Relaxed structures: Ir(001) on YPO4(100) (zircon structure)

The metal film is strained to fit the substrate, and the learned potential PET-MAD placed it. DFT then relaxed the substrate's upper half and the film's two nearest planes, with the rest of the film rigid.

The interface (68 Ir, 72 O, 18 P and 18 Y atoms), relaxed in r2SCAN+rVV10:
176
Lattice="6.0188 0 0 0 20.6291 0 0 0 28.0409" pbc="T T F"
O 4 0 5.5
O 3.521 3.437 5.5
O 4 6.876 5.5
O 3.521 10.314 5.5
O 4 13.753 5.5
O 3.521 17.19 5.5
P 2.992 0 6.622
O 1.987 1.187 6.608
O 5.536 2.251 6.607
P 4.531 3.439 6.621
O 5.535 4.627 6.606
O 1.987 5.688 6.609
P 2.992 6.876 6.622
O 1.987 8.064 6.608
O 5.536 9.127 6.607
P 4.531 10.315 6.621
O 5.535 11.503 6.606
O 1.987 12.565 6.609
P 2.992 13.752 6.622
O 1.987 14.94 6.608
O 5.536 16.003 6.607
P 4.531 17.191 6.621
O 5.535 18.38 6.606
O 1.987 19.441 6.609
Y 5.924 0 6.743
Y 1.598 3.438 6.745
Y 5.924 6.877 6.743
Y 1.598 10.315 6.745
Y 5.924 13.753 6.743
Y 1.598 17.191 6.745
O 3.885 0 7.91
O 3.639 3.438 7.911
O 3.885 6.877 7.91
O 3.639 10.314 7.911
O 3.885 13.753 7.91
O 3.639 17.191 7.911
O 0.538 0 8.936
O 0.965 3.439 8.935
O 0.538 6.876 8.936
O 0.965 10.316 8.935
O 0.538 13.752 8.936
O 0.965 17.192 8.935
P 1.505 0 10.14
Y 4.514 0 10.14
O 2.463 1.206 10.14
O 5.06 2.233 10.14
P 0 3.438 10.14
Y 3.009 3.438 10.14
O 5.06 4.644 10.14
O 2.463 5.671 10.14
P 1.505 6.876 10.14
Y 4.514 6.876 10.14
O 2.463 8.082 10.14
O 5.06 9.109 10.14
P 0 10.315 10.14
Y 3.009 10.315 10.14
O 5.06 11.52 10.14
O 2.463 12.547 10.14
P 1.505 13.753 10.14
Y 4.514 13.753 10.14
O 2.463 14.958 10.14
O 5.06 15.985 10.14
P 0 17.191 10.14
Y 3.009 17.191 10.14
O 5.06 18.396 10.14
O 2.463 19.424 10.14
O 0.541 0.011 11.345
O 0.972 3.436 11.341
O 0.964 10.291 11.35
O 0.533 13.756 11.341
O 0.965 17.18 11.345
O 0.541 6.9 11.35
O 3.975 0.027 12.357
O 3.565 3.417 12.364
O 3.964 6.926 12.388
O 3.561 10.27 12.388
O 3.96 13.778 12.363
O 3.552 17.168 12.357
O 5.575 2.207 13.445
O 1.961 5.644 13.405
O 5.566 11.552 13.404
O 1.95 14.989 13.445
O 5.543 18.41 13.419
O 1.984 19.415 13.421
P 4.616 3.402 13.48
O 5.547 4.617 13.469
P 2.95 6.803 13.535
P 4.576 10.393 13.535
O 1.979 12.579 13.471
P 2.909 13.794 13.48
P 4.571 17.232 13.497
P 2.956 20.594 13.496
O 2.032 1.185 13.572
Y 1.575 3.422 13.634
Y 5.966 6.86 13.645
Y 1.56 10.336 13.646
Y 5.95 13.774 13.635
O 5.494 16.012 13.575
Y 1.539 17.207 13.618
Y 5.989 20.618 13.62
O 2.047 8.046 13.672
O 5.479 9.15 13.672
O 3.733 3.348 14.742
O 3.877 6.572 14.749
O 3.651 10.626 14.75
O 3.793 13.851 14.742
O 3.643 17.358 14.723
O 3.885 20.471 14.722
Ir 4.671 3.12 16.687
Ir 1.095 4.357 16.743
Ir 3.566 5.603 16.715
Ir 3.965 11.606 16.715
Ir 0.417 12.852 16.743
Ir 2.86 14.089 16.687
Ir 4.317 17.694 16.71
Ir 0.756 18.919 16.743
Ir 3.211 20.145 16.709
Ir 5.766 0.705 16.782
Ir 2.11 1.936 16.787
Ir 0.099 6.78 16.785
Ir 2.476 8.05 16.792
Ir 5.055 9.158 16.792
Ir 1.413 10.429 16.785
Ir 5.42 15.273 16.787
Ir 1.763 16.502 16.781
Ir 1.492 0.109 18.605
Ir 3.94 1.331 18.589
Ir 0.362 2.547 18.592
Ir 2.898 3.781 18.55
Ir 5.332 4.966 18.598
Ir 1.833 6.168 18.621
Ir 4.29 7.39 18.597
Ir 0.756 8.604 18.644
Ir 3.241 9.819 18.597
Ir 5.698 11.041 18.621
Ir 2.198 12.242 18.598
Ir 4.633 13.428 18.55
Ir 1.15 14.662 18.592
Ir 3.591 15.877 18.589
Ir 0.02 17.099 18.606
Ir 2.547 18.327 18.583
Ir 4.983 19.511 18.583
Ir 5.713 0.717 20.536
Ir 2.172 1.93 20.536
Ir 4.651 3.144 20.536
Ir 1.11 4.357 20.536
Ir 3.588 5.571 20.536
Ir 0.048 6.784 20.536
Ir 2.526 7.998 20.536
Ir 5.005 9.211 20.536
Ir 1.464 10.425 20.536
Ir 3.942 11.638 20.536
Ir 0.402 12.852 20.536
Ir 2.88 14.065 20.536
Ir 5.359 15.279 20.536
Ir 1.818 16.492 20.536
Ir 4.297 17.706 20.536
Ir 0.756 18.919 20.536
Ir 3.234 20.133 20.536
Ir 1.464 0.11 22.453
Ir 3.942 1.324 22.453
Ir 0.402 2.537 22.453
Ir 2.88 3.751 22.453
Ir 5.359 4.964 22.453
Ir 1.818 6.178 22.453
Ir 4.296 7.391 22.453
Ir 0.756 8.604 22.453
Ir 3.234 9.818 22.453
Ir 5.713 11.031 22.453
Ir 2.172 12.245 22.453
Ir 4.651 13.458 22.453
Ir 1.11 14.672 22.453
Ir 3.588 15.885 22.453
Ir 0.048 17.099 22.453
Ir 2.526 18.312 22.453
Ir 5.005 19.526 22.453

The substrate's slab alone (72 O, 18 P and 18 Y atoms), relaxed in r2SCAN+rVV10:
108
Lattice="6.0188 0 0 0 20.6291 0 0 0 28.0409" pbc="T T F"
O 4 0 5.5
O 3.521 3.437 5.5
O 4 6.876 5.5
O 3.521 10.314 5.5
O 4 13.753 5.5
O 3.521 17.19 5.5
P 2.992 0 6.622
O 1.987 1.187 6.608
O 5.536 2.251 6.607
P 4.531 3.439 6.621
O 5.535 4.627 6.606
O 1.987 5.688 6.609
P 2.992 6.876 6.622
O 1.987 8.064 6.608
O 5.536 9.127 6.607
P 4.531 10.315 6.621
O 5.535 11.503 6.606
O 1.987 12.565 6.609
P 2.992 13.752 6.622
O 1.987 14.94 6.608
O 5.536 16.003 6.607
P 4.531 17.191 6.621
O 5.535 18.38 6.606
O 1.987 19.441 6.609
Y 5.924 0 6.743
Y 1.598 3.438 6.745
Y 5.924 6.877 6.743
Y 1.598 10.315 6.745
Y 5.924 13.753 6.743
Y 1.598 17.191 6.745
O 3.885 0 7.91
O 3.639 3.438 7.911
O 3.885 6.877 7.91
O 3.639 10.314 7.911
O 3.885 13.753 7.91
O 3.639 17.191 7.911
O 0.538 0 8.936
O 0.965 3.439 8.935
O 0.538 6.876 8.936
O 0.965 10.316 8.935
O 0.538 13.752 8.936
O 0.965 17.192 8.935
P 1.505 0 10.14
Y 4.514 0 10.14
O 2.463 1.206 10.14
O 5.06 2.233 10.14
P 0 3.438 10.14
Y 3.009 3.438 10.14
O 5.06 4.644 10.14
O 2.463 5.671 10.14
P 1.505 6.876 10.14
Y 4.514 6.876 10.14
O 2.463 8.082 10.14
O 5.06 9.109 10.14
P 0 10.315 10.14
Y 3.009 10.315 10.14
O 5.06 11.52 10.14
O 2.463 12.547 10.14
P 1.505 13.753 10.14
Y 4.514 13.753 10.14
O 2.463 14.958 10.14
O 5.06 15.985 10.14
P 0 17.191 10.14
Y 3.009 17.191 10.14
O 5.06 18.396 10.14
O 2.463 19.424 10.14
O 0.538 0 11.346
O 0.966 3.439 11.346
O 0.538 6.876 11.346
O 0.966 10.315 11.346
O 0.538 13.753 11.346
O 0.966 17.191 11.346
O 3.639 3.437 12.37
O 3.887 6.874 12.37
O 3.639 10.313 12.37
O 3.887 13.751 12.37
O 3.639 17.19 12.37
O 3.887 20.627 12.37
Y 5.925 -0.001 13.538
Y 1.599 3.437 13.538
Y 5.925 6.875 13.538
Y 1.599 10.314 13.538
Y 5.925 13.752 13.538
Y 1.599 17.19 13.538
P 2.993 -0.001 13.658
O 1.988 1.186 13.668
O 5.538 2.25 13.673
P 4.532 3.437 13.659
O 5.535 4.626 13.673
O 1.988 5.688 13.672
P 2.993 6.875 13.658
O 1.988 8.063 13.668
O 5.538 9.127 13.673
P 4.532 10.313 13.659
O 5.535 11.502 13.673
O 1.988 12.564 13.672
P 2.993 13.752 13.658
O 1.988 14.939 13.668
O 5.538 16.003 13.673
P 4.532 17.19 13.659
O 5.535 18.378 13.673
O 1.988 19.441 13.672
O 4.002 0.001 14.781
O 3.522 3.434 14.78
O 4.002 6.877 14.781
O 3.522 10.31 14.78
O 4.002 13.753 14.781
O 3.522 17.187 14.78

The strained film alone (68 Ir atoms), relaxed in r2SCAN+rVV10:
68
Lattice="6.0188 0 0 0 20.6291 0 0 0 28.0409" pbc="T T F"
Ir 5.097 0.608 17.098
Ir 1.557 1.822 17.098
Ir 4.035 3.035 17.098
Ir 0.495 4.249 17.098
Ir 2.973 5.462 17.098
Ir 5.451 6.676 17.098
Ir 1.911 7.889 17.098
Ir 4.389 9.103 17.098
Ir 0.849 10.316 17.098
Ir 3.327 11.53 17.098
Ir 5.805 12.743 17.098
Ir 2.265 13.957 17.098
Ir 4.743 15.17 17.098
Ir 1.203 16.384 17.098
Ir 3.681 17.597 17.098
Ir 0.141 18.811 17.098
Ir 2.619 20.024 17.098
Ir 0.85 0.002 18.93
Ir 3.328 1.215 18.93
Ir 5.807 2.428 18.93
Ir 2.266 3.642 18.93
Ir 4.744 4.855 18.93
Ir 1.204 6.069 18.93
Ir 3.682 7.282 18.93
Ir 0.142 8.496 18.93
Ir 2.62 9.709 18.93
Ir 5.098 10.923 18.93
Ir 1.558 12.136 18.93
Ir 4.036 13.35 18.93
Ir 0.496 14.563 18.93
Ir 2.974 15.777 18.93
Ir 5.453 16.99 18.93
Ir 1.912 18.204 18.93
Ir 4.39 19.417 18.93
Ir 5.099 0.609 20.872
Ir 1.558 1.823 20.872
Ir 4.036 3.036 20.872
Ir 0.496 4.25 20.872
Ir 2.974 5.463 20.872
Ir 5.453 6.677 20.872
Ir 1.912 7.89 20.872
Ir 4.391 9.104 20.872
Ir 0.85 10.317 20.872
Ir 3.328 11.531 20.872
Ir 5.807 12.744 20.872
Ir 2.266 13.958 20.872
Ir 4.744 15.171 20.872
Ir 1.204 16.385 20.872
Ir 3.682 17.598 20.872
Ir 0.142 18.812 20.872
Ir 2.62 20.025 20.872
Ir 0.85 0.003 22.789
Ir 3.328 1.216 22.789
Ir 5.807 2.43 22.789
Ir 2.266 3.643 22.789
Ir 4.744 4.857 22.789
Ir 1.204 6.07 22.789
Ir 3.682 7.284 22.789
Ir 0.142 8.497 22.789
Ir 2.62 9.711 22.789
Ir 5.098 10.924 22.789
Ir 1.558 12.137 22.789
Ir 4.036 13.351 22.789
Ir 0.496 14.564 22.789
Ir 2.974 15.778 22.789
Ir 5.453 16.991 22.789
Ir 1.912 18.205 22.789
Ir 4.39 19.418 22.789
